Relaxed surfaces of Ti2Mo2C3 (C2/m)

Miller indices refer to the conventional cell with roughly a = 10.0 Å, b = 3.0 Å, c = 5.2 Å, beta = 101.5°. A slab's termination, or an adsorbate's site, needn't be the most stable one. Unless it was free, the lattice is the bulk crystal's, which may come from another functional.

A (31-1) slab (15 C, 10 Mo and 10 Ti atoms), relaxed in PBEsol:
35
Lattice="6.045 0 0 -2.9302 5.9856 0 0 0 23.4182" pbc="T T F"
C 6.021 0.002 7.313
C 0.044 3.021 7.327
C 3.066 2.944 7.357
Ti 1.491 1.525 7.494
Ti 1.605 4.457 7.5
Mo 4.661 1.562 7.591
Mo -1.578 4.407 7.566
Mo 0.057 3.017 9.48
Ti 6.021 0.009 9.583
C 1.505 1.503 9.561
Ti 3.024 2.998 9.609
C -1.494 4.498 9.577
C 1.565 4.485 9.556
Mo 0.022 5.971 9.629
Mo 1.598 4.547 11.631
C 2.963 0.024 11.72
C 6.018 0.008 11.698
Ti 1.492 1.504 11.719
C 3.025 3.009 11.709
Ti -1.486 4.513 11.699
Mo 4.453 1.471 11.787
Mo -0.016 0.047 13.789
Ti 2.96 0.023 13.835
C 1.5 1.519 13.842
Ti 3.027 3.02 13.809
C 4.486 1.532 13.862
Mo -0.052 3.001 13.938
C -1.499 4.514 13.857
Mo 1.39 4.455 15.827
Mo 1.584 1.61 15.852
Ti 4.446 1.56 15.918
Ti -1.485 4.493 15.924
C 2.96 0.03 16.105
C -0.039 2.996 16.092
C 2.985 3.073 16.062

A (101) slab (15 C, 10 Mo and 10 Ti atoms), relaxed in PBEsol:
35
Lattice="3.0239 0 0 0 12.1519 0 0 0 23.1749" pbc="T T F"
C 1.512 7.657 7.247
C 1.512 1.669 7.293
C 1.512 10.712 7.313
Ti 0 0.033 7.42
Mo 0 3.023 7.487
Mo 0 6.318 7.484
Ti 0 9.221 7.507
C 0 3.097 9.442
C 0 0.074 9.475
Ti 1.512 1.565 9.492
Ti 1.512 4.621 9.524
C 0 6.14 9.477
Mo 1.512 7.621 9.519
Mo 1.512 10.788 9.501
Mo 0 3.157 11.561
C 1.512 4.609 11.574
Ti 0 6.104 11.564
C 1.512 7.624 11.587
Ti 0 9.144 11.611
C 1.512 10.639 11.601
Mo 0 12.091 11.614
C 0 -0.001 13.733
Ti 1.512 1.531 13.683
C 0 3.022 13.7
Mo 1.512 4.46 13.674
Mo 1.512 7.627 13.655
C 0 9.108 13.698
Ti 1.512 10.627 13.651
Mo 0 0.073 15.687
Ti 0 6.027 15.668
Mo 0 8.93 15.691
Ti 0 3.063 15.755
C 1.512 1.427 15.882
C 1.512 4.536 15.862
C 1.512 7.591 15.928

A (001) slab (9 C, 6 Mo and 6 Ti atoms), relaxed in PBEsol:
21
Lattice="3.0239 0 0 -1.512 4.9955 0 0 0 28.7022" pbc="T T F"
Mo 1.512 4.109 7.477
C 0 2.819 7.858
Ti 1.512 1.465 8.587
C 0 0.041 9.193
Ti 0 3.659 9.902
C 1.512 2.287 10.474
Mo 0 0.97 11.061
Mo 1.512 3.016 12.484
C 0 1.721 13.085
Ti 1.512 0.351 13.719
C 1.512 3.972 14.351
Ti 0 2.597 14.983
C 1.512 1.228 15.617
Mo 1.512 4.928 16.218
Mo 1.512 1.978 17.641
C 0 0.662 18.229
Ti 0 4.285 18.8
C 1.512 2.908 19.509
Ti 0 1.484 20.115
C 1.512 0.129 20.844
Mo 1.512 3.835 21.225

A (201) slab (12 C, 8 Mo and 8 Ti atoms), relaxed in PBEsol:
28
Lattice="3.0239 0 0 -1.512 7.9107 0 0 0 26.8294" pbc="T T F"
Mo 1.512 4.067 7.53
C 0 5.387 7.624
Ti 1.512 6.777 8.286
C 1.512 0.314 8.48
Ti 0 1.689 8.96
C 1.512 3.224 9.352
Mo 0 4.627 9.794
Mo 0 7.696 10.619
C 0 1.184 10.971
Ti 1.512 2.637 11.356
C 0 4.099 11.793
Ti 1.512 5.563 12.212
C 0 7.024 12.618
Mo 0 0.497 13.013
Mo 0 3.613 13.817
C 1.512 4.996 14.211
Ti 0 6.457 14.617
C 0 0.01 15.036
Ti 1.512 1.472 15.474
C 0 2.926 15.859
Mo 1.512 4.324 16.21
Mo 1.512 7.393 17.035
C 1.512 0.886 17.478
Ti 0 2.42 17.869
C 1.512 3.796 18.349
Ti 0 5.244 18.543
C 1.512 6.633 19.205
Mo 1.512 0.042 19.299
